Relaxed surfaces of GdNiO3 (Pnma)

Miller indices refer to the conventional cell with roughly a = 5.5 Å, b = 7.5 Å, c = 5.2 Å. A slab's termination, or an adsorbate's site, needn't be the most stable one. Unless it was free, the lattice is the bulk crystal's, which may come from another functional.

A (100) slab (8 Gd, 8 Ni and 24 O atoms, net moment 64 μB), relaxed in RPBE:
40
Lattice="5.3241 0 0 0 7.5895 0 0 0 26.064" pbc="T T F"
O 0.975 3.957 7.872
O 0.975 7.427 7.872
Gd 0.14 1.897 8.505
O 3.127 5.692 8.567
O 2.314 1.897 8.876
Ni 2.549 3.899 8.869
Ni 2.549 7.485 8.869
Gd 0.061 5.692 9.078
O 4.225 0.34 9.838
O 4.225 3.455 9.838
O 1.615 4.17 10.603
O 1.615 7.214 10.603
Gd 2.818 1.897 11.184
O 4.799 5.692 11.413
Ni 5.32 3.817 11.582
Ni 5.32 7.568 11.582
O 0.518 1.897 11.65
Gd 2.593 5.692 12.096
O 3.749 0.364 12.696
O 3.749 3.431 12.696
O 1.087 4.159 13.368
O 1.087 7.226 13.368
Gd 5.255 1.897 13.968
O 3.18 5.692 14.414
Ni 2.658 0.022 14.482
Ni 2.658 3.773 14.482
O 2.137 1.897 14.651
Gd 0.156 5.692 14.88
O 4.277 0.376 15.461
O 4.277 3.419 15.461
O 1.563 4.134 16.226
O 1.563 7.25 16.226
Gd 2.723 1.897 16.986
Ni 5.211 0.104 17.195
Ni 5.211 3.69 17.195
O 4.976 5.692 17.188
O 0.465 1.897 17.497
Gd 2.802 5.692 17.559
O 3.637 0.162 18.192
O 3.637 3.633 18.192

A (100) slab with O added as an adsorbate (16 Gd, 16 Ni and 49 O atoms, net moment 125.9 μB), relaxed in RPBE with the first 40 atoms held:
81
Lattice="5.3241 7.5895 0 -5.3241 7.5895 0 0 0 26.064" pbc="T T F"
O 0.975 3.957 6.622
O -4.349 7.427 6.622
O 0.975 7.427 6.622
O 0.975 11.546 6.622
Gd 0.14 1.897 7.255
O -2.197 5.692 7.317
O 3.127 5.692 7.317
Gd 0.14 9.487 7.255
Ni 2.549 3.899 7.619
Ni -2.775 7.485 7.619
Ni 2.549 7.485 7.619
O -3.01 9.487 7.626
O 2.314 9.487 7.626
Ni 2.549 11.489 7.619
Gd 0.061 5.692 7.828
Gd 0.061 13.282 7.828
O -1.099 3.455 8.588
O -1.099 7.929 8.588
O 4.225 7.929 8.588
O -1.099 11.045 8.588
O 1.615 4.17 9.353
O -3.709 7.214 9.353
O 1.615 7.214 9.353
O 1.615 11.76 9.353
Gd -2.506 9.487 9.934
Gd 2.818 9.487 9.934
O -0.525 5.692 10.163
O -0.525 13.282 10.163
Ni -0.004 3.817 10.332
Ni -0.004 7.568 10.332
Ni -0.004 11.406 10.332
Ni -0.004 15.157 10.332
O 0.518 1.897 10.4
O 0.518 9.487 10.4
Gd -2.731 5.692 10.846
Gd 2.593 5.692 10.846
O -1.575 3.431 11.446
O -1.575 7.953 11.446
O 3.749 7.953 11.446
O -1.575 11.02 11.446
O 1.095 4.125 12.098
O 1.094 7.23 12.096
O -4.238 7.254 12.122
O 1.108 11.742 12.098
Gd -0.039 1.904 12.743
Gd -0.043 9.477 12.72
O -2.145 5.676 13.127
O 3.202 5.679 13.08
Ni -2.64 3.772 13.237
Ni -2.653 7.622 13.249
Ni 2.662 7.599 13.225
Ni -2.621 11.364 13.208
O 2.166 9.499 13.408
O -3.15 9.5 13.47
Gd 0.156 5.681 13.594
Gd 0.157 13.274 13.623
O -0.993 7.898 14.152
O 4.265 7.94 14.195
O -0.972 11.061 14.152
O -1.021 3.414 14.28
O 1.671 4.152 14.809
O 1.585 7.219 14.944
O 1.626 11.757 14.918
O -3.782 7.232 14.976
Gd 2.843 9.479 15.739
O -0.38 5.721 15.841
Ni 5.139 7.594 15.919
Ni -0.096 7.73 15.876
Gd -2.792 9.585 15.908
Ni -0.041 11.238 15.871
O -0.372 13.245 15.94
Ni -0.062 3.754 16.056
O 0.299 1.821 16.169
O 0.553 9.483 16.156
Gd -2.529 5.74 16.312
Gd 2.683 5.564 16.448
O 3.602 7.677 16.943
O -1.668 7.812 16.875
O -1.513 11.155 16.913
O -1.691 3.696 16.962
O 1.217 3.969 17.304
